Relaxed point defects in SbAs3Sc4O16 (P-4m2)

Each is one defect in a periodic cell, named by the atoms that it adds and removes. Nearby atoms may have rearranged, and its site needn't be the most stable one. Unless it was free, the lattice is the bulk crystal's, which may come from another functional.

One O vacancy (As12O63Sb4Sc16), relaxed in r2SCAN:
95
Lattice="6.7569 6.7569 -6.2572 13.5138 0 -12.5145 -13.5138 -13.5138 0" pbc="T T T"
Sb 13.51 0 -18.728
O 5.577 -6.757 -17.501
O 12.158 0 -17.465
O 10.119 -2.135 -16.785
O 16.919 4.637 -16.774
O 6.825 -4.673 -16.174
O 13.512 2.122 -16.141
Sc 6.621 -6.757 -15.582
Sc 13.48 0 -15.527
O 11.365 0 -15.181
O 4.603 -6.757 -15.133
O 8.874 -3.367 -14.527
O 15.653 3.358 -14.521
Sc 6.769 -3.38 -14.195
Sc 13.514 3.308 -14.192
As 3.34 -6.757 -14.006
As 10.159 0 -14.012
O 6.741 -5.437 -13.793
O 13.458 1.297 -13.764
O 3.371 -8.023 -12.897
O 3.371 -5.491 -12.897
O 10.152 -1.264 -12.895
O 10.152 1.264 -12.895
Sc 3.383 -10.124 -12.523
Sc 3.383 -3.39 -12.523
Sb 6.867 0 -12.522
O 1.263 -10.166 -12.145
O 5.49 -3.384 -12.13
O 8.017 -3.377 -12.14
O 12.24 3.404 -12.127
O -1.357 -6.757 -11.235
O 1.306 -6.757 -11.22
O 5.512 0 -11.233
O 8.172 0 -11.209
As -0.001 -10.153 -11.024
As 6.757 -3.378 -11.011
Sc 10.281 0 -10.893
Sc 3.364 -6.757 -10.817
O 3.362 -4.622 -10.527
O 3.364 -2.105 -10.52
O 10.162 2.12 -10.517
O 10.13 4.64 -10.531
O 0 -8.902 -9.891
O 0 -4.612 -9.891
O 6.767 -2.115 -9.9
O 6.767 2.115 -9.9
Sc 0.004 -6.757 -9.398
As 3.373 -3.371 -9.396
Sc 6.794 0 -9.379
As 10.145 3.383 -9.4
O -2.107 -6.757 -8.891
O 2.117 -6.757 -8.858
O 4.603 0 -8.923
O 8.858 0 -8.869
O -2.105 -10.136 -8.278
O 2.117 -3.39 -8.27
O 4.629 -3.374 -8.273
O 8.896 3.399 -8.264
Sc 0.012 -3.377 -7.938
Sc 6.757 3.449 -7.934
As -3.343 -6.757 -7.752
As 3.295 0 -7.845
O -0.001 -8.087 -7.558
O -0.001 -5.426 -7.558
O 6.746 -1.343 -7.56
O 6.746 1.343 -7.56
O 3.291 -1.261 -6.721
O 3.291 1.261 -6.721
O -3.342 -8.008 -6.608
O -3.342 -5.506 -6.608
Sc 3.379 -3.373 -6.275
Sb 6.734 0 -6.274
Sb -6.368 -6.757 -6.148
O -5.494 -10.105 -5.888
O -1.267 -3.373 -5.872
O 1.26 -3.38 -5.883
O 5.483 3.353 -5.87
O 1.325 0 -4.922
As -6.758 -10.118 -4.767
As 0 -3.378 -4.753
Sc -3.22 -6.757 -4.601
Sc 3.359 0 -4.575
O -3.392 -4.652 -4.263
O 3.373 2.116 -4.273
O -6.688 -8.841 -3.66
O -0.002 -2.122 -3.627
As -3.384 -3.386 -3.138
As 3.388 3.374 -3.143
O -4.679 -6.757 -2.794
O 2.136 0 -2.586
O -8.862 -10.135 -2.021
O -2.128 -3.383 -2.015
O -6.772 -8.076 -1.279
O -0.055 -1.297 -1.249
Sc -3.377 -3.384 -0.018
